Relaxed surfaces of In4CuSbF20 (P-1)

Miller indices refer to the conventional cell with roughly a = 5.6 Å, b = 5.2 Å, c = 26.2 Å, alpha = 89.1°, beta = 93.2°, gamma = 89.8°. A slab's termination, or an adsorbate's site, needn't be the most stable one. Unless it was free, the lattice is the bulk crystal's, which may come from another functional.

A (001) slab (2 Cu, 40 F, 8 In and 2 Sb atoms, net moment 4 μB), relaxed in r2SCAN+rVV10:
52
Lattice="5.2444 0 0 0.0353 5.565 0 0 0 38.9892" pbc="T T F"
F 1.376 1.874 7.311
F 0.028 4.328 7.556
Sb 0.937 3.112 8.613
F 2.553 4.029 8.55
F 4.654 2.204 9.184
F 1.844 1.909 9.953
F 0.626 4.343 10.186
F 4.193 0.488 11.433
F 3.711 3.471 11.529
In 2.596 1.743 11.885
Cu 5.209 4.519 11.964
F 1.423 0.072 12.355
F 0.966 2.978 12.448
F 4.552 4.705 13.714
F 3.338 1.852 13.804
F 0.893 1.231 15.122
F 1.768 4.011 15.12
In 0.037 5.01 15.649
In 2.623 2.222 15.704
F 4.35 3.252 16.221
F 3.539 0.452 16.257
F 1.849 2.508 17.599
F 0.784 5.273 17.578
F 4.342 1.763 18.901
F 3.562 4.546 18.928
In 0 0 19.495
In 2.64 2.782 19.495
F 1.718 1.019 20.061
F 0.937 3.802 20.089
F 4.495 0.292 21.411
F 3.431 3.057 21.39
F 1.741 5.113 22.732
F 0.929 2.313 22.768
In 5.243 0.555 23.34
In 2.656 3.343 23.285
F 3.512 1.554 23.869
F 4.387 4.334 23.867
F 1.941 3.713 25.186
F 0.728 0.86 25.275
F 4.314 2.587 26.542
F 3.857 5.493 26.634
Cu 0.071 1.046 27.025
In 2.683 3.822 27.104
F 1.569 2.094 27.46
F 1.087 5.077 27.556
F 4.653 1.222 28.803
F 3.435 3.656 29.036
F 0.626 3.361 29.806
F 2.727 1.536 30.439
Sb 4.342 2.453 30.376
F 0.008 1.237 31.433
F 3.904 3.691 31.678

A (001) slab (4 Cu, 80 F, 16 In and 4 Sb atoms, net moment 8 μB), relaxed in r2SCAN+rVV10 with the first 58 atoms held:
104
Lattice="5.2444 0 0 0.0353 5.565 0 0 0 65.0303" pbc="T T F"
F 4.343 1.764 18.93
F 3.562 4.546 18.958
In 0 0 19.495
In 2.64 2.782 19.495
F 1.718 1.019 20.031
F 0.937 3.801 20.059
F 4.555 0.266 21.436
F 3.371 3.028 21.416
F 1.745 5.055 22.813
F 0.932 2.254 22.855
In 2.659 3.284 23.337
In 5.247 0.496 23.39
F 3.519 1.497 23.89
F 4.388 4.277 23.883
F 1.995 3.617 25.26
F 0.657 0.739 25.364
F 4.274 2.433 26.657
F 3.851 5.356 26.779
Cu 0.05 0.916 27.129
In 2.667 3.696 27.202
F 1.516 1.996 27.52
F 1.083 4.962 27.641
F 4.707 1.091 28.927
F 3.349 3.449 29.148
F 0.411 3.187 30.211
F 2.569 1.206 30.277
Sb 4.124 2.187 30.516
F 4.949 0.939 31.597
F 3.431 3.293 31.819
F 2.317 0.745 33.211
F 0.799 3.099 33.433
Sb 1.624 1.851 34.515
F 0.092 0.851 34.819
F 3.179 2.832 34.753
F 2.399 0.59 35.882
F 1.041 2.947 36.103
F 4.7 4.641 37.39
F 4.231 2.042 37.51
In 3.081 0.343 37.829
Cu 0.454 3.123 37.902
F 1.932 4.247 38.251
F 1.474 1.605 38.373
F 5.091 3.299 39.666
F 3.753 0.421 39.77
F 2.228 2.541 41.14
F 1.395 5.326 41.147
In 0.501 3.542 41.64
In 3.089 0.754 41.693
F 4.816 1.784 42.175
F 4.038 4.548 42.217
F 2.377 1.01 43.615
F 1.193 3.772 43.594
F 4.811 0.237 44.971
F 4.03 3.02 45
In 3.108 1.256 45.536
In 0.504 4.038 45.536
F 1.405 2.274 46.1
F 2.222 5.057 46.072
F 1.379 1.872 7.307
F 0.031 4.326 7.55
F 2.556 4.026 8.549
Sb 0.94 3.11 8.608
F 4.655 2.206 9.178
F 1.844 1.905 9.947
F 0.629 4.342 10.18
F 4.194 0.489 11.427
F 3.706 3.473 11.526
In 2.595 1.743 11.878
Cu 5.208 4.519 11.957
F 1.423 0.069 12.346
F 0.962 2.975 12.44
F 4.551 4.705 13.708
F 3.337 1.85 13.797
F 0.892 1.233 15.116
F 1.767 4.014 15.112
In 0.036 5.012 15.643
In 2.623 2.224 15.696
F 4.35 3.254 16.216
F 3.538 0.454 16.254
F 1.859 2.516 17.592
F 0.775 5.279 17.571
F 3.889 1.523 47.439
F 5.008 4.324 47.459
F 1.398 0.784 48.814
F 2.21 3.584 48.776
In 3.125 1.814 49.334
In 0.503 4.592 49.388
F 3.981 0.025 49.918
F 4.856 2.805 49.914
F 2.41 2.188 51.234
F 1.232 4.899 51.322
F 4.786 1.063 52.59
F 4.325 3.969 52.684
Cu 0.576 5.084 53.073
In 3.153 2.296 53.152
F 2.042 0.565 53.504
F 1.553 3.549 53.603
F 5.154 5.261 54.851
F 3.904 2.134 55.083
F 1.093 1.832 55.852
Sb 4.808 0.928 56.422
F 3.192 0.012 56.482
F 0.508 5.277 57.48
F 4.369 2.166 57.724
